Relaxed point defects in Mg3CdS4 (P-43m)

Each is one defect in a periodic cell, named by the atoms that it adds and removes. Nearby atoms may have rearranged, and its site needn't be the most stable one. Unless it was free, the lattice is the bulk crystal's, which may come from another functional.

Au in place of one Mg atom (AuCd6Mg17S24, charge +1, atomic moments summing to 1.4 μB), relaxed in r2SCAN:
48
Lattice="-5.7138 -5.7138 5.7138 -5.7138 5.7138 5.7138 -5.7138 0 -11.4276" pbc="T T T"
S -7.188 -1.448 -9.939
S -9.967 -1.473 -7.171
S -7.273 1.51 -7.183
Mg -8.494 -2.802 -5.754
Cd -5.665 0.044 -5.751
Cd -11.43 -0.029 -5.695
Mg -8.642 2.914 -5.673
S -7.122 -1.436 -4.284
S -9.858 -4.212 -4.242
S -12.949 -1.502 -4.183
S -9.979 1.455 -4.243
Au -11.425 -2.938 -2.866
Mg -8.52 0.02 -2.922
Mg -2.853 0.008 -2.856
Mg -11.426 2.867 -2.858
Mg -14.335 0.023 -2.791
Mg -5.706 2.853 -2.848
S -7.122 -4.241 -1.478
S -9.908 -1.51 -1.529
S -4.228 -1.469 -1.474
S -12.872 1.457 -1.471
S -7.191 1.466 -1.48
S -9.948 4.263 -1.489
Mg -8.512 -2.907 0.002
Cd -11.421 -0.029 -0.02
Cd -5.723 -0.013 -0.024
Mg -8.566 2.862 -0.009
S -9.941 1.434 1.433
S -9.95 -4.227 1.46
S -12.881 -1.474 1.459
S -7.183 -1.471 1.456
S -4.301 1.472 1.48
S -7.193 4.247 1.473
Mg -5.719 -2.857 2.849
Mg -2.923 -0.008 2.818
Mg -11.382 2.857 2.83
Mg -14.21 -0.011 2.898
Mg -8.57 -0.019 2.857
Mg -5.758 2.856 2.884
S -7.187 -4.224 4.257
S -9.955 -1.474 4.257
S -7.198 1.434 4.282
S -4.302 4.276 4.283
Cd -5.756 -5.67 5.749
Mg -8.626 -2.904 5.715
Cd -11.411 -0.013 5.736
Mg -8.571 2.862 5.725
S -9.949 1.469 7.196

Au in place of one Mg atom (AuCd6Mg17S24, charge +3), loosely relaxed in r2SCAN:
48
Lattice="-5.7138 -5.7138 5.7138 -5.7138 5.7138 5.7138 -5.7138 0 -11.4276" pbc="T T T"
S -7.141 -1.458 -9.904
S -7.365 1.245 -6.914
Mg -8.518 -2.724 -5.768
Cd -11.331 0.116 -5.781
Cd -5.559 -0.06 -5.636
Mg -8.662 2.917 -5.616
S -9.826 -4.295 -4.269
S -7.122 -1.502 -4.197
S -9.977 1.48 -4.162
Mg -8.242 0.273 -3.092
Au -12.725 -2.907 -2.884
S -10.399 -2.922 -2.87
Mg -5.6 -2.791 -2.753
Mg -2.827 -0.003 -2.826
Mg -11.41 2.885 -2.792
S -7.143 -4.214 -1.491
S -15.629 -1.41 -1.441
S -4.166 -1.414 -1.393
S -12.897 1.493 -1.445
S -7.107 1.495 -1.404
S -9.925 4.208 -1.415
Cd -0.17 -0.079 -0.106
Cd -5.605 0.045 0.048
Mg -8.498 2.882 0.047
Mg -8.262 -3.121 0.29
Cd -11.705 0.365 0.387
S -9.955 -4.227 1.528
S -12.889 -1.483 1.502
S -7.148 -1.384 1.466
S -9.888 1.528 1.526
S -4.139 1.555 1.532
S -7.144 4.304 1.477
Mg -11.383 -2.809 2.913
Mg -5.715 -2.806 2.855
Mg -2.917 -0.086 2.852
Mg -8.513 0.045 2.9
Mg -5.692 2.919 2.859
Mg -14.221 -0.087 3.006
S -7.173 -4.192 4.232
S -9.956 -1.389 4.211
S -7.135 1.536 4.248
S -4.281 -1.473 4.271
Mg -8.632 -2.827 5.606
Cd -11.373 0.015 5.732
Mg -8.521 2.867 5.744
S -7.346 -1.231 6.983
S -9.985 1.555 7.171
Mg -8.654 0.136 8.585

Au in place of one Mg atom (AuCd6Mg17S24, charge -1), relaxed in r2SCAN:
48
Lattice="-5.7138 -5.7138 5.7138 -5.7138 5.7138 5.7138 -5.7138 0 -11.4276" pbc="T T T"
Mg -8.565 -0.006 -8.573
S -7.258 1.39 -7.107
Cd -11.367 -5.668 -5.663
Mg -8.612 -2.876 -5.668
Cd -11.41 0.018 -5.727
Cd -5.732 -0.015 -5.713
Mg -8.56 2.87 -5.722
S -9.966 -4.224 -4.213
S -7.189 -1.478 -4.221
S -9.969 1.493 -4.237
Mg -8.586 0.009 -2.86
Mg -2.855 -0.012 -2.853
Mg -5.733 -2.859 -2.838
Mg -14.265 0.002 -2.85
Mg -11.44 2.867 -2.848
Au -11.699 -2.578 -2.617
S -4.249 -1.474 -1.459
S -12.905 1.493 -1.454
S -7.174 1.479 -1.466
S -9.955 4.24 -1.461
S -7.18 -4.256 -1.446
S -9.884 -1.394 -1.39
Mg -8.584 -2.862 0.008
Cd -11.434 0.002 -0.006
Cd -5.725 -0.003 0.004
Mg -8.577 2.853 0.001
S -9.961 -4.261 1.481
S -12.903 -1.453 1.483
S -7.179 -1.474 1.484
S -9.964 1.489 1.491
S -4.248 1.467 1.46
S -7.178 4.244 1.461
Mg -11.436 -2.853 2.84
Mg -14.321 0.035 2.841
Mg -5.718 -2.863 2.876
Mg -8.573 0.006 2.854
Mg -5.698 2.871 2.852
S -7.182 -4.269 4.244
S -9.963 -1.475 4.227
S -4.246 -1.476 4.24
S -7.182 1.491 4.218
Mg -8.561 -2.863 5.704
Cd -11.408 -0.003 5.714
Mg -8.561 2.853 5.717
S -7.262 -1.372 7.077
S -9.966 1.482 7.186
S -7.178 4.247 7.167
S -9.963 -1.459 9.955

Au in place of one Mg atom (AuCd6Mg17S24, atomic moments summing to 0.7 μB), relaxed in r2SCAN:
48
Lattice="-5.7138 -5.7138 5.7138 -5.7138 5.7138 5.7138 -5.7138 0 -11.4276" pbc="T T T"
S -7.172 -1.431 -9.939
Mg -8.535 0.084 -8.572
S -9.911 -1.43 -7.198
S -7.2 1.593 -7.16
Cd -11.413 -5.641 -5.662
Mg -8.539 -2.837 -5.734
Cd -5.742 0.073 -5.747
Mg -8.621 2.88 -5.67
S -7.161 -1.447 -4.26
S -9.959 -4.125 -4.246
S -9.99 1.434 -4.219
Mg -5.713 -2.844 -2.853
Mg -8.573 -0.032 -2.856
Mg -5.77 2.863 -2.863
Au -11.444 -2.426 -2.843
Mg -14.302 -0.029 -2.835
Mg -2.864 -0.028 -2.847
Mg -11.436 2.864 -2.846
S -12.883 1.436 -1.473
S -7.214 1.461 -1.461
S -9.985 4.281 -1.469
S -7.162 -4.236 -1.446
S -4.249 -1.476 -1.443
S -9.852 -1.494 -1.32
Cd -11.445 -0.02 0.042
Cd -5.739 -0.008 0.002
Mg -8.597 2.874 -0.012
Mg -8.505 -2.931 0.111
S -9.982 -4.26 1.517
S -7.16 -1.466 1.518
S -12.96 -1.429 1.506
S -9.961 1.476 1.474
S -4.282 1.477 1.466
S -7.193 4.24 1.462
Mg -5.676 -2.849 2.884
Mg -8.578 0.008 2.867
Mg -14.337 0.085 2.878
Mg -5.732 2.869 2.872
S -7.176 -4.258 4.219
S -9.998 -1.467 4.214
S -7.197 1.476 4.262
S -4.285 4.264 4.28
Mg -8.654 -2.93 5.624
Cd -11.416 -0.006 5.728
Cd -5.712 -0.022 5.693
Mg -8.561 2.873 5.748
S -7.312 -1.49 7.056
S -9.947 1.463 7.197

Au in place of one Mg atom (AuCd6Mg17S24, charge +2, atomic moments summing to 0.7 μB), loosely relaxed in r2SCAN:
48
Lattice="-5.7138 -5.7138 5.7138 -5.7138 5.7138 5.7138 -5.7138 0 -11.4276" pbc="T T T"
S -7.17 -1.418 -9.877
S -7.352 1.266 -6.91
Mg -8.501 -2.701 -5.798
Cd -5.54 -0.025 -5.69
Mg -8.662 2.908 -5.657
S -7.041 -1.513 -4.263
S -10.004 1.481 -4.198
S -9.686 -4.167 -4.147
Mg -8.368 0.111 -3.143
Au -12.575 -2.8 -2.769
Mg -2.792 0.015 -2.811
Mg -5.681 2.828 -2.827
Mg -11.409 2.903 -2.817
S -10.097 -2.737 -2.694
S -7.185 1.408 -1.494
S -12.899 1.502 -1.475
S -9.888 4.22 -1.456
S -15.717 -1.361 -1.365
S -4.168 -1.405 -1.405
Cd -5.683 0.017 0.027
Mg -8.486 2.853 -0.001
Mg -8.376 -3.119 0.067
Cd -0.111 0.072 0.068
Cd -11.723 0.359 0.351
S -7.24 -1.456 1.391
S -9.91 -4.242 1.502
S -12.857 -1.512 1.468
S -9.87 1.489 1.481
S -4.278 1.52 1.521
S -7.16 4.282 1.469
Mg -5.777 -2.802 2.844
Mg -8.547 -0.021 2.886
Mg -2.943 -0.006 2.868
Mg -11.268 2.91 2.918
Mg -5.733 2.924 2.909
Mg -14.137 -0.089 2.981
S -9.974 -1.467 4.223
S -12.73 1.439 4.214
S -7.206 1.512 4.244
S -7.181 -4.175 4.294
S -4.312 -1.46 4.254
Mg -8.647 -2.843 5.711
Cd -5.688 0.091 5.66
Cd -11.318 -0.018 5.777
Mg -8.535 2.888 5.763
S -7.373 -1.22 7.035
S -9.99 1.567 7.208
Mg -8.683 0.1 8.615
